Relaxed structures from a DFT study of CH2C adsorbed on Mo(321)

They can include metastable forms and reference structures, such as a clean host or a free molecule. Learned potentials proposed many of the starting structures, and made any amorphous part.

A slab (C2H2Mo66), relaxed in rev-vdW-DF2 with the first 30 atoms held:
70
Lattice="9.9571 0 0 -1.9914 11.1768 0 0 0 22.5" pbc="T T F"
Mo 0 0 6
Mo 7.966 1.863 6
Mo 5.974 3.726 6
Mo 3.983 5.588 6
Mo 1.991 7.451 6
Mo 0 9.314 6
Mo 2.987 0.532 6.841
Mo 0.996 2.395 6.841
Mo 8.961 4.258 6.841
Mo 6.97 6.121 6.841
Mo 4.978 7.983 6.841
Mo 2.987 9.846 6.841
Mo 5.974 1.065 7.683
Mo 3.983 2.927 7.683
Mo 1.991 4.79 7.683
Mo 0 6.653 7.683
Mo 7.966 8.516 7.683
Mo 5.974 10.379 7.683
Mo 8.961 1.597 8.525
Mo 6.97 3.46 8.525
Mo 4.978 5.322 8.525
Mo 2.987 7.185 8.525
Mo 0.996 9.048 8.525
Mo -0.996 10.911 8.525
Mo 3.983 0.266 9.366
Mo 1.991 2.129 9.366
Mo 0 3.992 9.366
Mo 7.966 5.854 9.366
Mo 5.974 7.717 9.366
Mo 3.983 9.58 9.366
Mo 6.99 0.789 10.212
Mo 4.991 2.658 10.217
Mo 3.006 4.51 10.201
Mo 1.014 6.376 10.226
Mo -0.971 8.245 10.211
Mo 6.989 10.107 10.21
Mo 0.035 1.308 11.069
Mo 8.007 3.182 11.074
Mo 6.014 5.029 11.078
Mo 4.023 6.881 11.077
Mo 2.037 8.751 11.071
Mo 0.043 10.615 11.071
Mo 3.017 1.825 11.9
Mo 1.034 3.707 11.898
Mo -0.936 5.577 11.884
Mo 7.015 7.423 11.918
Mo 5.025 9.296 11.907
Mo 3.024 11.137 11.905
Mo 6.027 2.324 12.739
Mo 8.004 0.522 12.768
Mo 4.004 4.241 12.799
Mo 2.025 6.112 12.761
Mo 0.023 7.979 12.78
Mo 8.003 9.833 12.758
Mo 0.983 1.089 13.484
Mo 8.925 2.956 13.495
Mo 2.975 8.521 13.492
Mo 0.981 10.386 13.496
Mo 6.922 4.777 13.563
Mo 4.969 6.732 13.566
Mo 4.008 1.572 14.211
Mo 1.895 3.44 14.237
Mo -0.033 5.299 14.211
Mo 7.972 7.179 14.217
Mo 5.974 9.075 14.234
Mo 3.96 10.886 14.237
C 5.106 4.819 14.538
C 4.15 3.886 15.125
H 4.641 3.021 15.681
H 3.393 4.36 15.801

A slab (C2H2Mo66), relaxed in rev-vdW-DF2 with the first 30 atoms held:
70
Lattice="9.9571 0 0 -1.9914 11.1768 0 0 0 22.5" pbc="T T F"
Mo 0 0 6
Mo 7.966 1.863 6
Mo 5.974 3.726 6
Mo 3.983 5.588 6
Mo 1.991 7.451 6
Mo 0 9.314 6
Mo 2.987 0.532 6.841
Mo 0.996 2.395 6.841
Mo 8.961 4.258 6.841
Mo 6.97 6.121 6.841
Mo 4.978 7.983 6.841
Mo 2.987 9.846 6.841
Mo 5.974 1.065 7.683
Mo 3.983 2.927 7.683
Mo 1.991 4.79 7.683
Mo 0 6.653 7.683
Mo 7.966 8.516 7.683
Mo 5.974 10.379 7.683
Mo 8.961 1.597 8.525
Mo 6.97 3.46 8.525
Mo 4.978 5.322 8.525
Mo 2.987 7.185 8.525
Mo 0.996 9.048 8.525
Mo -0.996 10.911 8.525
Mo 3.983 0.266 9.366
Mo 1.991 2.129 9.366
Mo 0 3.992 9.366
Mo 7.966 5.854 9.366
Mo 5.974 7.717 9.366
Mo 3.983 9.58 9.366
Mo 6.972 0.798 10.175
Mo 4.992 2.651 10.22
Mo 3.005 4.523 10.218
Mo 1.017 6.375 10.222
Mo -0.972 8.242 10.222
Mo 6.99 10.104 10.211
Mo 0.042 1.298 11.065
Mo 7.999 3.173 11.063
Mo 6.01 5.031 11.068
Mo 4.02 6.893 11.078
Mo 2.036 8.756 11.075
Mo 0.04 10.632 11.083
Mo 3.04 1.856 11.893
Mo 1.032 3.68 11.921
Mo -0.96 5.562 11.913
Mo 7.006 7.419 11.909
Mo 5.015 9.3 11.902
Mo 3.01 11.168 11.896
Mo 7.942 0.533 12.667
Mo 5.996 2.383 12.774
Mo 4.001 4.256 12.781
Mo 2.008 6.098 12.771
Mo 0.035 7.97 12.785
Mo 8.025 9.815 12.796
Mo 8.914 2.98 13.506
Mo 6.937 4.801 13.489
Mo 4.944 6.652 13.486
Mo 3.012 8.542 13.497
Mo 1.009 10.412 13.486
Mo 0.9 1.032 13.575
Mo 3.953 1.559 14.224
Mo 1.953 3.408 14.227
Mo -0.026 5.286 14.227
Mo 7.922 7.154 14.225
Mo 6.012 9.153 14.245
Mo 3.947 10.92 14.302
C 9.144 0.054 14.406
C 6.253 10.944 15.536
H 7.523 0.595 15.772
H 6.679 10.579 16.49

A slab (C2H2Mo66), relaxed in rev-vdW-DF2 with the first 30 atoms held:
70
Lattice="9.9571 0 0 -1.9914 11.1768 0 0 0 22.5" pbc="T T F"
Mo 0 0 6
Mo 7.966 1.863 6
Mo 5.974 3.726 6
Mo 3.983 5.588 6
Mo 1.991 7.451 6
Mo 0 9.314 6
Mo 2.987 0.532 6.841
Mo 0.996 2.395 6.841
Mo 8.961 4.258 6.841
Mo 6.97 6.121 6.841
Mo 4.978 7.983 6.841
Mo 2.987 9.846 6.841
Mo 5.974 1.065 7.683
Mo 3.983 2.927 7.683
Mo 1.991 4.79 7.683
Mo 0 6.653 7.683
Mo 7.966 8.516 7.683
Mo 5.974 10.379 7.683
Mo 8.961 1.597 8.525
Mo 6.97 3.46 8.525
Mo 4.978 5.322 8.525
Mo 2.987 7.185 8.525
Mo 0.996 9.048 8.525
Mo -0.996 10.911 8.525
Mo 3.983 0.266 9.366
Mo 1.991 2.129 9.366
Mo 0 3.992 9.366
Mo 7.966 5.854 9.366
Mo 5.974 7.717 9.366
Mo 3.983 9.58 9.366
Mo 6.991 0.787 10.221
Mo 5.003 2.654 10.222
Mo 3.007 4.515 10.211
Mo 0.998 6.386 10.175
Mo -0.982 8.239 10.22
Mo 6.988 10.111 10.218
Mo 0.038 1.304 11.078
Mo 8.011 3.168 11.075
Mo 6.014 5.044 11.083
Mo 4.025 6.886 11.065
Mo 2.025 8.761 11.063
Mo 0.035 10.62 11.068
Mo 3.023 1.831 11.909
Mo 1.033 3.711 11.902
Mo -0.973 5.579 11.896
Mo 7.023 7.445 11.892
Mo 5.015 9.269 11.921
Mo 3.023 11.151 11.913
Mo 1.968 6.122 12.667
Mo 7.983 0.51 12.771
Mo 6.009 2.382 12.785
Mo 4.042 4.226 12.796
Mo 0.022 7.971 12.774
Mo 7.984 9.845 12.781
Mo 0.961 1.064 13.486
Mo 8.987 2.954 13.498
Mo 6.983 4.823 13.486
Mo 2.941 8.568 13.506
Mo 0.963 10.39 13.488
Mo 4.884 6.62 13.575
Mo 3.939 1.566 14.225
Mo 2.03 3.565 14.246
Mo 7.936 7.147 14.224
Mo 5.936 8.997 14.227
Mo 3.957 10.874 14.226
Mo -0.034 5.331 14.302
C 3.17 5.644 14.407
C 2.273 5.354 15.539
H 1.549 6.179 15.776
H 2.7 4.988 16.491

A slab (C2H2Mo66), relaxed in rev-vdW-DF2 with the first 30 atoms held:
70
Lattice="9.9571 0 0 -1.9914 11.1768 0 0 0 22.5" pbc="T T F"
Mo 0 0 6
Mo 7.966 1.863 6
Mo 5.974 3.726 6
Mo 3.983 5.588 6
Mo 1.991 7.451 6
Mo 0 9.314 6
Mo 2.987 0.532 6.841
Mo 0.996 2.395 6.841
Mo 8.961 4.258 6.841
Mo 6.97 6.121 6.841
Mo 4.978 7.983 6.841
Mo 2.987 9.846 6.841
Mo 5.974 1.065 7.683
Mo 3.983 2.927 7.683
Mo 1.991 4.79 7.683
Mo 0 6.653 7.683
Mo 7.966 8.516 7.683
Mo 5.974 10.379 7.683
Mo 8.961 1.597 8.525
Mo 6.97 3.46 8.525
Mo 4.978 5.322 8.525
Mo 2.987 7.185 8.525
Mo 0.996 9.048 8.525
Mo -0.996 10.911 8.525
Mo 3.983 0.266 9.366
Mo 1.991 2.129 9.366
Mo 0 3.992 9.366
Mo 7.966 5.854 9.366
Mo 5.974 7.717 9.366
Mo 3.983 9.58 9.366
Mo 6.992 0.789 10.214
Mo 5.001 2.648 10.217
Mo 3.011 4.515 10.21
Mo 1.008 6.384 10.214
Mo -0.988 8.244 10.188
Mo 6.99 10.1 10.223
Mo 0.037 1.305 11.068
Mo 8.002 3.167 11.074
Mo 6.014 5.027 11.066
Mo 4.025 6.913 11.073
Mo 2.024 8.744 11.061
Mo 0.037 10.616 11.075
Mo 3.026 1.846 11.903
Mo 1.024 3.687 11.907
Mo -0.953 5.577 11.916
Mo 7.009 7.434 11.912
Mo 5.025 9.306 11.899
Mo 3.025 11.133 11.92
Mo 2.067 6.049 12.745
Mo 7.986 0.542 12.785
Mo 5.995 2.378 12.769
Mo 4.026 4.244 12.776
Mo 0.021 7.989 12.78
Mo 7.996 9.832 12.779
Mo 0.957 1.081 13.49
Mo 8.922 2.935 13.494
Mo 6.966 4.8 13.492
Mo 4.976 6.686 13.466
Mo 0.958 10.471 13.493
Mo 2.895 8.485 13.594
Mo 3.963 1.586 14.23
Mo 1.954 3.422 14.221
Mo 0.058 5.363 14.238
Mo 7.865 7.177 14.237
Mo 5.925 9.029 14.225
Mo 3.952 10.889 14.231
C 1.223 7.248 14.395
C 1.89 7.74 15.56
H 2.572 7.085 16.115
H 1.419 8.523 16.168

A slab (C2H2Mo66), relaxed in rev-vdW-DF2 with the first 30 atoms held:
70
Lattice="9.9571 0 0 -1.9914 11.1768 0 0 0 22.5" pbc="T T F"
Mo 0 0 6
Mo 7.966 1.863 6
Mo 5.974 3.726 6
Mo 3.983 5.588 6
Mo 1.991 7.451 6
Mo 0 9.314 6
Mo 2.987 0.532 6.841
Mo 0.996 2.395 6.841
Mo 8.961 4.258 6.841
Mo 6.97 6.121 6.841
Mo 4.978 7.983 6.841
Mo 2.987 9.846 6.841
Mo 5.974 1.065 7.683
Mo 3.983 2.927 7.683
Mo 1.991 4.79 7.683
Mo 0 6.653 7.683
Mo 7.966 8.516 7.683
Mo 5.974 10.379 7.683
Mo 8.961 1.597 8.525
Mo 6.97 3.46 8.525
Mo 4.978 5.322 8.525
Mo 2.987 7.185 8.525
Mo 0.996 9.048 8.525
Mo -0.996 10.911 8.525
Mo 3.983 0.266 9.366
Mo 1.991 2.129 9.366
Mo 0 3.992 9.366
Mo 7.966 5.854 9.366
Mo 5.974 7.717 9.366
Mo 3.983 9.58 9.366
Mo 6.992 0.787 10.223
Mo 4.999 2.654 10.213
Mo 2.99 4.522 10.179
Mo 1.017 6.38 10.221
Mo -0.973 8.246 10.213
Mo 6.99 10.101 10.218
Mo 0.041 1.302 11.069
Mo 8.009 3.178 11.069
Mo 6.012 5.032 11.067
Mo 4.022 6.9 11.079
Mo 2.037 8.758 11.067
Mo 0.04 10.617 11.079
Mo 3.027 1.841 11.904
Mo 1.026 3.708 11.899
Mo -0.941 5.578 11.892
Mo 7.012 7.413 11.928
Mo 5.013 9.278 11.918
Mo 3.02 11.149 11.922
Mo 3.972 4.265 12.665
Mo 8.001 0.525 12.784
Mo 6.044 2.363 12.802
Mo 2.027 6.124 12.773
Mo 0.03 8.002 12.788
Mo 7.986 9.842 12.76
Mo 1.001 1.08 13.5
Mo 8.958 2.955 13.474
Mo 6.881 4.772 13.543
Mo 2.973 8.516 13.501
Mo 0.949 10.375 13.494
Mo 4.968 6.71 13.61
Mo 4.032 1.692 14.238
Mo 1.915 3.467 14.215
Mo -0.043 5.307 14.21
Mo 7.969 7.192 14.226
Mo 5.969 9.033 14.233
Mo 3.935 10.886 14.227
C 5.094 3.615 14.397
C 5.445 4.767 15.235
H 4.596 5.482 15.453
H 6.026 4.641 16.163
